Relaxed structures from a DFT study of the etch step (*C)3SiF + HF(g) → (*C)2SiF2 + *CH (HF breaking the Si-C back bond) on 4H-SiC(0001), with one H on each top Si atom

They can include metastable forms, forms that only their symmetry keeps from distorting, and reference structures, such as a clean host or a free molecule. Many lattices were held, and may come from another functional. Learned potentials proposed many of the starting structures, and made any amorphous part.

A slab (48 C, 2 F, 24 H and 48 Si atoms), relaxed in r2SCAN+rVV10 with the first 36 atoms held:
122
Lattice="10.6518 0 0 -5.3259 9.2248 0 0 0 27.5" pbc="T T F"
H 0 0 6
H 5.326 0 6
H 2.663 1.537 6
H 7.989 1.537 6
H 0 3.075 6
H 5.326 3.075 6
H -2.663 4.612 6
H 2.663 4.612 6
H 0 6.15 6
H 5.326 6.15 6
H -2.663 7.687 6
H 2.663 7.687 6
C 0 0 7.098
C 5.326 0 7.098
C 2.663 1.537 7.098
C 7.989 1.537 7.098
C 0 3.075 7.098
C 5.326 3.075 7.098
C -2.663 4.612 7.098
C 2.663 4.612 7.098
C 0 6.15 7.098
C 5.326 6.15 7.098
C -2.663 7.687 7.098
C 2.663 7.687 7.098
Si 3.551 0 7.729
Si 8.877 0 7.729
Si 0.888 1.537 7.729
Si 6.214 1.537 7.729
Si -1.775 3.075 7.729
Si 3.551 3.075 7.729
Si 0.888 4.612 7.729
Si 6.213 4.612 7.729
Si -1.775 6.15 7.729
Si 3.551 6.15 7.729
Si -4.438 7.687 7.729
Si 0.888 7.687 7.729
C 3.551 0 9.615
C 8.876 0 9.615
C 0.888 1.537 9.615
C 6.213 1.537 9.615
C -1.775 3.075 9.615
C 3.551 3.075 9.615
C 0.888 4.612 9.615
C 6.213 4.612 9.615
C -1.775 6.15 9.616
C 3.551 6.15 9.615
C -4.438 7.687 9.615
C 0.888 7.687 9.615
Si 0 0 10.244
Si 5.326 0 10.244
Si 2.663 1.538 10.244
Si 7.989 1.537 10.244
Si 0.001 3.075 10.243
Si 5.326 3.074 10.244
Si -2.663 4.612 10.243
Si 2.663 4.612 10.244
Si 0.001 6.15 10.243
Si 5.325 6.15 10.243
Si -2.663 7.688 10.243
Si 2.663 7.687 10.244
C 0 0 12.125
C 5.326 0 12.126
C 2.663 1.537 12.126
C 7.988 1.537 12.126
C 0 3.075 12.126
C 5.326 3.074 12.126
C -2.663 4.612 12.127
C 2.664 4.612 12.125
C 0.001 6.15 12.126
C 5.326 6.15 12.126
C -2.663 7.688 12.126
C 2.663 7.687 12.126
Si 1.775 0.001 12.761
Si 7.101 -0.001 12.762
Si -0.888 1.537 12.761
Si 4.438 1.537 12.762
Si 1.776 3.075 12.761
Si 7.1 3.072 12.759
Si -0.884 4.612 12.757
Si 4.438 4.612 12.761
Si 1.777 6.15 12.761
Si -3.552 6.153 12.757
Si -0.887 7.688 12.762
Si 4.438 7.688 12.761
C 1.775 -0.001 14.651
C 7.102 0.001 14.652
C -0.887 1.536 14.651
C 4.439 1.538 14.651
C 1.774 3.075 14.651
C 7.103 3.077 14.656
C -0.89 4.612 14.654
C 4.437 4.612 14.651
C -3.549 6.148 14.654
C 1.775 6.149 14.651
C -0.887 7.689 14.652
C 4.439 7.686 14.651
Si -2.662 4.613 15.208
Si 5.327 0.002 15.275
Si 2.663 1.537 15.272
Si 7.992 1.533 15.277
Si 0.001 3.07 15.273
Si 5.321 3.076 15.277
Si 2.662 4.612 15.273
Si 5.321 6.149 15.273
Si 0.002 6.154 15.273
Si -2.66 7.691 15.273
Si 2.663 7.687 15.272
Si -5.325 9.224 15.273
H 0 0 16.761
H 5.328 0.004 16.764
H 2.66 1.536 16.76
H 7.991 1.529 16.764
H 0.004 3.07 16.761
H 5.318 3.073 16.764
F -2.656 4.625 16.835
H 2.663 4.612 16.761
H 0.007 6.153 16.761
H 5.32 6.151 16.761
H -2.664 7.695 16.76
H 2.664 7.684 16.76
H 7.47 3.675 18.238
F 7.148 3.09 18.884

A slab (48 C, 2 F, 24 H and 48 Si atoms), relaxed in r2SCAN+rVV10 with the first 36 atoms held:
122
Lattice="10.6518 0 0 -5.3259 9.2248 0 0 0 27.5" pbc="T T F"
H 0 0 6
H 5.326 0 6
H 2.663 1.537 6
H 7.989 1.537 6
H 0 3.075 6
H 5.326 3.075 6
H -2.663 4.612 6
H 2.663 4.612 6
H 0 6.15 6
H 5.326 6.15 6
H -2.663 7.687 6
H 2.663 7.687 6
C 0 0 7.098
C 5.326 0 7.098
C 2.663 1.537 7.098
C 7.989 1.537 7.098
C 0 3.075 7.098
C 5.326 3.075 7.098
C -2.663 4.612 7.098
C 2.663 4.612 7.098
C 0 6.15 7.098
C 5.326 6.15 7.098
C -2.663 7.687 7.098
C 2.663 7.687 7.098
Si 3.551 0 7.729
Si 8.877 0 7.729
Si 0.888 1.537 7.729
Si 6.214 1.537 7.729
Si -1.775 3.075 7.729
Si 3.551 3.075 7.729
Si 0.888 4.612 7.729
Si 6.213 4.612 7.729
Si -1.775 6.15 7.729
Si 3.551 6.15 7.729
Si -4.438 7.687 7.729
Si 0.888 7.687 7.729
C 0.881 1.546 9.617
C 6.212 1.535 9.607
C -1.777 3.079 9.621
C 3.545 3.075 9.599
C 0.888 4.617 9.62
C 6.218 4.613 9.621
C -1.777 6.147 9.626
C 3.562 6.148 9.617
C -4.434 7.689 9.62
C 0.887 7.683 9.618
C -1.779 9.222 9.618
C 3.554 9.22 9.599
Si -0.003 0.004 10.237
Si 2.659 1.542 10.234
Si 7.994 1.527 10.221
Si 5.315 3.074 10.221
Si 2.668 4.612 10.237
Si 2.669 7.686 10.234
Si -0.001 9.222 10.241
Si -0.005 3.088 10.258
Si -2.662 4.614 10.268
Si -0.004 6.147 10.26
Si 5.34 6.152 10.258
Si -2.663 7.683 10.26
C -0.006 0.01 12.113
C 5.326 0 12.12
C 2.655 1.548 12.107
C 7.997 1.514 12.085
C 5.301 3.07 12.085
C 2.674 4.612 12.113
C 2.676 7.685 12.107
C -0.009 3.099 12.156
C 7.98 4.597 12.181
C -0.005 6.148 12.156
C 5.352 6.154 12.156
C -2.662 7.682 12.156
Si 1.767 0.017 12.735
Si 4.426 1.537 12.74
Si 7.066 3.015 12.686
Si 1.794 6.152 12.736
Si 1.781 9.214 12.74
Si -0.89 1.548 12.755
Si 1.775 3.088 12.758
Si -0.905 4.627 12.842
Si 4.449 4.615 12.755
Si -3.529 6.142 12.842
Si -0.881 7.698 12.783
Si 4.45 7.693 12.758
C 6.998 2.896 14.53
C 1.755 0.067 14.597
C 4.414 1.538 14.625
C -0.891 1.571 14.646
C 1.778 3.11 14.647
C 4.469 4.627 14.646
C 1.844 6.166 14.597
C 4.467 7.708 14.647
C 1.788 9.204 14.625
H 7.534 3.823 14.67
C -0.869 7.719 14.682
C -0.857 4.68 14.796
C -3.507 6.21 14.796
Si 2.651 1.569 15.247
Si 2.696 7.693 15.247
Si 0.006 0.033 15.253
Si 5.345 0.033 15.263
Si 7.989 1.5 15.253
Si 0.013 3.089 15.313
Si 5.294 3.056 15.253
Si 2.689 4.635 15.253
Si 0.132 6.231 15.298
Si 5.332 6.169 15.313
Si -2.659 7.843 15.297
Si -2.367 5.125 15.808
H 0.032 0.032 16.742
H 7.969 1.48 16.736
H 2.649 1.55 16.735
H 5.286 3.029 16.736
H 2.675 4.656 16.742
H 2.681 7.681 16.735
H 5.37 0.076 16.75
H 0.052 3.009 16.799
F 7.655 4.038 16.802
H 5.242 6.162 16.798
H 0.385 6.304 16.752
H -2.722 8.099 16.751
F -1.841 6.037 17.027

A slab (48 C, 2 F, 24 H and 48 Si atoms), relaxed in r2SCAN+rVV10 with the first 36 atoms held:
122
Lattice="10.6518 0 0 -5.3259 9.2248 0 0 0 27.5" pbc="T T F"
H 0 0 6
H 5.326 0 6
H 2.663 1.537 6
H 7.989 1.537 6
H 0 3.075 6
H 5.326 3.075 6
H -2.663 4.612 6
H 2.663 4.612 6
H 0 6.15 6
H 5.326 6.15 6
H -2.663 7.687 6
H 2.663 7.687 6
C 0 0 7.098
C 5.326 0 7.098
C 2.663 1.537 7.098
C 7.989 1.537 7.098
C 0 3.075 7.098
C 5.326 3.075 7.098
C -2.663 4.612 7.098
C 2.663 4.612 7.098
C 0 6.15 7.098
C 5.326 6.15 7.098
C -2.663 7.687 7.098
C 2.663 7.687 7.098
Si 3.551 0 7.729
Si 8.877 0 7.729
Si 0.888 1.537 7.729
Si 6.214 1.537 7.729
Si -1.775 3.075 7.729
Si 3.551 3.075 7.729
Si 0.888 4.612 7.729
Si 6.213 4.612 7.729
Si -1.775 6.15 7.729
Si 3.551 6.15 7.729
Si -4.438 7.687 7.729
Si 0.888 7.687 7.729
C 3.551 0 9.615
C 8.877 0 9.615
C 0.888 1.538 9.615
C 6.214 1.537 9.615
C -1.775 3.075 9.615
C 3.551 3.075 9.615
C 0.888 4.613 9.615
C 6.214 4.613 9.615
C -1.775 6.15 9.615
C 3.551 6.15 9.615
C -4.438 7.688 9.615
C 0.888 7.687 9.615
Si 0 0 10.244
Si 5.326 0 10.244
Si 2.663 1.538 10.244
Si 7.989 1.537 10.243
Si 0 3.075 10.244
Si 5.326 3.075 10.243
Si -2.663 4.613 10.243
Si 2.664 4.613 10.244
Si 0.001 6.15 10.244
Si 5.326 6.151 10.244
Si -2.663 7.688 10.243
Si 2.663 7.687 10.244
C 0 0.001 12.125
C 5.325 0 12.125
C 2.663 1.538 12.125
C 7.989 1.537 12.125
C 0.001 3.075 12.126
C 5.326 3.075 12.125
C -2.663 4.613 12.127
C 2.664 4.613 12.126
C 0.001 6.15 12.126
C 5.326 6.151 12.127
C -2.663 7.688 12.126
C 2.663 7.687 12.126
Si 1.775 0.001 12.761
Si 7.101 -0.001 12.76
Si -0.887 1.537 12.761
Si 4.438 1.537 12.761
Si 1.777 3.075 12.761
Si 7.1 3.072 12.757
Si -0.884 4.613 12.757
Si 4.438 4.613 12.762
Si 1.776 6.15 12.762
Si -3.552 6.153 12.758
Si -0.887 7.688 12.762
Si 4.438 7.688 12.762
C 1.776 0.001 14.649
C 7.102 0.001 14.65
C -0.887 1.537 14.651
C 4.439 1.537 14.65
C 1.775 3.076 14.651
C 7.102 3.076 14.653
C -0.891 4.612 14.654
C 4.438 4.613 14.652
C -3.549 6.148 14.655
C 1.774 6.15 14.652
C -0.887 7.688 14.651
C 4.439 7.687 14.652
Si -2.663 4.611 15.208
Si 0.002 0 15.273
Si 5.327 0 15.273
Si 2.663 1.538 15.271
Si 7.992 1.534 15.273
Si 0.002 3.071 15.273
Si 5.321 3.075 15.273
Si 2.662 4.613 15.273
Si 0.001 6.154 15.274
Si 5.322 6.15 15.275
Si -2.66 7.694 15.276
Si 2.663 7.688 15.272
H 0.002 0 16.761
H 5.328 0 16.762
H 2.664 1.538 16.76
H 7.99 1.529 16.76
H 0.007 3.073 16.761
H 5.319 3.071 16.761
H 2.663 4.611 16.761
F 7.988 4.598 16.834
H 0.001 6.153 16.762
H 5.322 6.154 16.763
H -2.663 7.7 16.761
H 2.663 7.689 16.76
H -2.554 5.613 18.287
F -2.495 6.24 18.969

A slab (48 C, 2 F, 24 H and 48 Si atoms), relaxed in r2SCAN+rVV10 with the first 36 atoms held:
122
Lattice="10.6518 0 0 -5.3259 9.2248 0 0 0 27.5" pbc="T T F"
H 0 0 6
H 5.326 0 6
H 2.663 1.537 6
H 7.989 1.537 6
H 0 3.075 6
H 5.326 3.075 6
H -2.663 4.612 6
H 2.663 4.612 6
H 0 6.15 6
H 5.326 6.15 6
H -2.663 7.687 6
H 2.663 7.687 6
C 0 0 7.098
C 5.326 0 7.098
C 2.663 1.537 7.098
C 7.989 1.537 7.098
C 0 3.075 7.098
C 5.326 3.075 7.098
C -2.663 4.612 7.098
C 2.663 4.612 7.098
C 0 6.15 7.098
C 5.326 6.15 7.098
C -2.663 7.687 7.098
C 2.663 7.687 7.098
Si 3.551 0 7.729
Si 8.877 0 7.729
Si 0.888 1.537 7.729
Si 6.214 1.537 7.729
Si -1.775 3.075 7.729
Si 3.551 3.075 7.729
Si 0.888 4.612 7.729
Si 6.213 4.612 7.729
Si -1.775 6.15 7.729
Si 3.551 6.15 7.729
Si -4.438 7.687 7.729
Si 0.888 7.687 7.729
C 3.551 0 9.615
C 8.877 0 9.615
C 0.888 1.538 9.615
C 6.214 1.537 9.615
C -1.775 3.075 9.615
C 3.551 3.075 9.615
C 0.888 4.613 9.615
C 6.214 4.613 9.615
C 3.551 6.15 9.615
C -1.775 6.15 9.615
C -4.438 7.688 9.615
C 0.888 7.688 9.615
Si 0 0 10.244
Si 5.326 0 10.244
Si 2.663 1.538 10.244
Si 7.989 1.537 10.243
Si 0 3.075 10.243
Si 5.326 3.075 10.243
Si -2.663 4.613 10.243
Si 2.664 4.612 10.244
Si 0.001 6.15 10.244
Si 5.326 6.15 10.244
Si -2.663 7.688 10.243
Si 2.663 7.687 10.244
C 0 0.001 12.125
C 5.325 0 12.125
C 2.663 1.538 12.125
C 7.989 1.537 12.126
C 0.001 3.075 12.126
C 5.326 3.075 12.126
C -2.663 4.613 12.127
C 2.664 4.612 12.126
C 0.001 6.15 12.126
C 5.326 6.151 12.126
C -2.663 7.688 12.126
C 2.663 7.687 12.126
Si 1.775 0.001 12.761
Si 7.101 -0.001 12.761
Si -0.887 1.538 12.761
Si 4.438 1.537 12.761
Si 1.776 3.075 12.761
Si 7.1 3.072 12.757
Si -0.884 4.613 12.757
Si 4.439 4.613 12.762
Si -3.552 6.153 12.758
Si 1.776 6.15 12.762
Si -0.887 7.688 12.762
Si 4.438 7.688 12.761
C 1.776 0 14.651
C 7.101 0.001 14.65
C -0.887 1.537 14.652
C 4.439 1.538 14.651
C 1.775 3.076 14.651
C 7.103 3.077 14.654
C -0.89 4.613 14.654
C 4.438 4.613 14.652
C -3.549 6.148 14.654
C 1.775 6.15 14.651
C -0.887 7.688 14.652
C 4.439 7.687 14.651
Si -2.663 4.613 15.208
Si 5.327 0.001 15.273
Si 2.663 1.538 15.271
Si 7.992 1.535 15.274
Si 0.002 3.071 15.275
Si 5.322 3.075 15.274
Si 2.662 4.613 15.273
Si 5.322 6.15 15.275
Si 0.002 6.154 15.275
Si -2.66 7.692 15.275
Si 2.663 7.688 15.272
Si -5.325 9.224 15.273
H 5.328 0.002 16.761
H 2.664 1.539 16.76
H 7.989 1.53 16.762
H 0.008 3.072 16.762
H 5.319 3.07 16.762
H 2.662 4.612 16.761
F 7.988 4.612 16.831
H 0.007 6.152 16.763
H 5.319 6.155 16.763
H -2.664 7.696 16.763
H 2.663 7.689 16.76
H -5.326 9.224 16.761
H -2.665 4.626 18.628
F -2.669 4.639 19.555
